Relaxed structures from a DFT study of these cases:
- MoCl5 adsorbed on a full inhibitor layer of acetic acid (bound by AcOH → C2H3O2* + ½ H2; 6.7 per nm²) on bare Cu(111)
- the reaction [C2H3O2]* + MoCl5 → Cl* + [C2H3O2]MoCl4* at a full inhibitor layer of acetic acid (bound by AcOH → C2H3O2* + ½ H2; 6.7 per nm²) on bare Cu(111)
- the reaction MoCl5 → MoCl4* + Cl* at a full inhibitor layer of acetic acid (bound by AcOH → C2H3O2* + ½ H2; 6.7 per nm²) on bare Cu(111)
- MoCl5 adsorbed on a full inhibitor layer of acetic acid (bound by AcOH → C2H3O2* + ½ H2; 6.7 per nm²), less one molecule per cell, on bare Cu(111)
- the reaction MoCl5 → MoCl4* + Cl* at a full inhibitor layer of acetic acid (bound by AcOH → C2H3O2* + ½ H2; 6.7 per nm²), less one molecule per cell, on bare Cu(111)
- the reaction [C2H3O2]* + MoCl5 → Cl* + [C2H3O2]MoCl4* at a full inhibitor layer of acetic acid (bound by AcOH → C2H3O2* + ½ H2; 6.7 per nm²), less one molecule per cell, on bare Cu(111)
- the reaction MoCl5 → MoCl5* (between the inhibitors) at a full inhibitor layer of acetic acid (bound by AcOH → C2H3O2* + ½ H2; 6.7 per nm²), less one molecule per cell, on bare Cu(111)

They can include metastable forms and reference structures, such as a clean host or a free molecule. Learned potentials proposed many of the starting structures, and made any amorphous part.

A slab (C18Cu108H27O18), relaxed in r2SCAN+rVV10 with the first 54 atoms held:
171
Lattice="13.0813 0 0 -6.5407 11.3288 0 0 0 25" pbc="T T F"
Cu 2.907 0 6
Cu 7.267 0 6
Cu 11.628 0 6
Cu 0.727 1.259 6
Cu 5.087 1.259 6
Cu 9.448 1.259 6
Cu -1.454 2.518 6
Cu 2.907 2.518 6
Cu 7.267 2.518 6
Cu 0.727 3.776 6
Cu 5.087 3.776 6
Cu 9.448 3.776 6
Cu -1.454 5.035 6
Cu 2.907 5.035 6
Cu 7.267 5.035 6
Cu -3.634 6.294 6
Cu 0.727 6.294 6
Cu 5.087 6.294 6
Cu -1.454 7.553 6
Cu 2.907 7.553 6
Cu 7.267 7.553 6
Cu -3.634 8.811 6
Cu 0.727 8.811 6
Cu 5.087 8.811 6
Cu -5.814 10.07 6
Cu -1.453 10.07 6
Cu 2.907 10.07 6
Cu 1.454 0 8.056
Cu 5.814 0 8.056
Cu 10.174 0 8.056
Cu -0.727 1.259 8.056
Cu 3.634 1.259 8.056
Cu 7.994 1.259 8.056
Cu 1.454 2.518 8.056
Cu 5.814 2.518 8.056
Cu 10.174 2.518 8.056
Cu -0.727 3.776 8.056
Cu 3.634 3.776 8.056
Cu 7.994 3.776 8.056
Cu -2.907 5.035 8.056
Cu 1.454 5.035 8.056
Cu 5.814 5.035 8.056
Cu -0.727 6.294 8.056
Cu 3.634 6.294 8.056
Cu 7.994 6.294 8.056
Cu -2.907 7.553 8.056
Cu 1.454 7.553 8.056
Cu 5.814 7.553 8.056
Cu -5.087 8.811 8.056
Cu -0.727 8.811 8.056
Cu 3.634 8.811 8.056
Cu -2.907 10.07 8.056
Cu 1.454 10.07 8.056
Cu 5.814 10.07 8.056
Cu 10.891 1.24 10.078
Cu 6.507 1.252 10.08
Cu 0.018 2.5 10.123
Cu 4.337 2.494 10.149
Cu 8.717 2.495 10.073
Cu 2.161 3.739 10.089
Cu 6.536 3.746 10.074
Cu 10.889 3.776 10.097
Cu -0.017 5.014 10.123
Cu 4.368 5.023 10.087
Cu 8.702 5.016 10.099
Cu -2.195 6.288 10.106
Cu 2.151 6.281 10.092
Cu 6.527 6.284 10.111
Cu -0.002 7.55 10.092
Cu 4.354 7.529 10.147
Cu 8.713 7.562 10.092
Cu -2.194 8.804 10.139
Cu 2.188 8.785 10.089
Cu 6.532 8.798 10.142
Cu -0.024 10.049 10.072
Cu 4.346 10.037 10.092
Cu -6.519 11.302 10.129
Cu -2.211 11.317 10.145
Cu 2.184 11.31 10.09
Cu 2.175 1.247 10.163
Cu -4.373 10.053 10.184
Cu 7.264 0.007 12.027
Cu 2.907 5.021 12.016
Cu 9.472 1.202 12.145
Cu 7.282 2.45 12.086
Cu 11.618 2.482 12.061
Cu 5.098 3.757 12.102
Cu 9.44 3.767 12.117
Cu -1.524 4.98 12.149
Cu 7.244 4.969 12.094
Cu 0.704 6.288 12.131
Cu 9.413 6.26 12.085
Cu -1.427 7.535 12.113
Cu 2.872 7.479 12.148
Cu 7.256 7.522 12.123
Cu 0.748 8.844 12.083
Cu -1.419 10.061 12.146
Cu 2.885 10.066 12.138
Cu 5.054 11.322 12.068
Cu 2.883 0.001 12.204
Cu 0.67 1.242 12.203
Cu 5.115 1.252 12.194
Cu 2.914 2.544 12.205
Cu 0.701 3.775 12.174
Cu 5.059 6.294 12.199
Cu -3.584 8.784 12.202
Cu 5.035 8.816 12.15
Cu 7.234 10.013 12.244
O 8.854 2.563 13.605
O 6.261 4.169 13.782
O 8.185 6.718 13.807
O -0.372 7.053 13.849
O 1.806 9.545 13.866
O 2.718 0.135 14.148
O 5.45 1.075 14.143
O 3.059 3.197 14.113
O 1.085 4.265 14.071
O -1.654 5.239 14.116
O 2.571 7.458 14.132
O 4.842 9.228 14.083
O -1.163 10.158 14.074
O 0.738 1.195 14.167
O 5.178 6.076 14.213
O -3.432 8.367 14.178
O 7.04 9.618 14.223
C 2.149 3.896 14.644
C 5.762 5.04 14.591
C -0.985 6.187 14.576
C -4.194 7.468 14.586
C 2.153 8.542 14.589
C 1.733 0.658 14.733
C 5.906 9.421 14.735
C -1.17 11.262 14.682
C 8.825 2.754 14.925
H 8.821 0.612 15.209
O 9.027 3.833 15.437
H 7.376 1.474 15.724
C 8.467 1.519 15.702
C 5.922 4.731 16.045
H 2.673 5.425 15.983
C 8.764 7.175 16.048
C 2.361 4.378 16.053
C -0.889 6.375 16.058
C 1.998 8.717 16.069
C 1.767 0.67 16.237
H 5.508 3.738 16.229
H 9.124 6.158 16.221
C 5.776 9.422 16.235
C -1.247 11.19 16.184
H 6.99 4.677 16.267
H 0.164 6.365 16.342
H 7.708 7.192 16.321
H -1.287 7.36 16.31
H 0.933 8.823 16.286
H 2.493 9.638 16.378
H 5.226 8.532 16.546
H 5.188 10.293 16.53
H -1.973 10.427 16.461
H 5.02 0.825 16.609
H 0.797 0.936 16.649
H 2.509 1.407 16.553
H 3.14 3.809 16.554
H 1.427 4.331 16.611
H -1.434 5.594 16.583
H -3.76 7.895 16.642
H 2.406 7.868 16.613
H -0.273 10.891 16.577
H -4.449 11.025 16.602
H 8.842 1.594 16.721
H 5.428 5.475 16.666
H 6.747 9.463 16.721
